Relaxed crystal structures

EuGe3 (P63/mmc), relaxed in r2SCAN:
{"group": "P6_3/mmc", "cell": {"a": 6.347, "c": 4.985}, "sites": [["Eu", "2c", "1/3", "2/3", 0.25], ["Ge", "6h", 0.8616, 0.7232, 0.25]]}

Ni3In (P63/mmc), relaxed in r2SCAN:
{"group": "P6_3/mmc", "cell": {"a": 5.298, "c": 4.175}, "sites": [["Ni", "6h", 0.844, 0.688, 0.25], ["In", "2c", "1/3", "2/3", 0.25]]}

Mn3Ge (P63/mmc), relaxed in r2SCAN:
{"group": "P6_3/mmc", "cell": {"a": 5.35, "c": 4.41}, "sites": [["Mn", "6h", 0.8339, 0.6678, 0.25], ["Ge", "2c", "1/3", "2/3", 0.25]]}

EuHg3 (P63/mmc), relaxed in r2SCAN:
{"group": "P6_3/mmc", "cell": {"a": 6.841, "c": 5.122}, "sites": [["Eu", "2c", "1/3", "2/3", 0.25], ["Hg", "6h", 0.8407, 0.6814, 0.25]]}

Tl (P63/mmc), no spin, relaxed in r2SCAN:
{"group": "P6_3/mmc", "cell": {"a": 3.54, "c": 5.548}, "sites": [["Tl", "2c", "1/3", "2/3", 0.25]]}
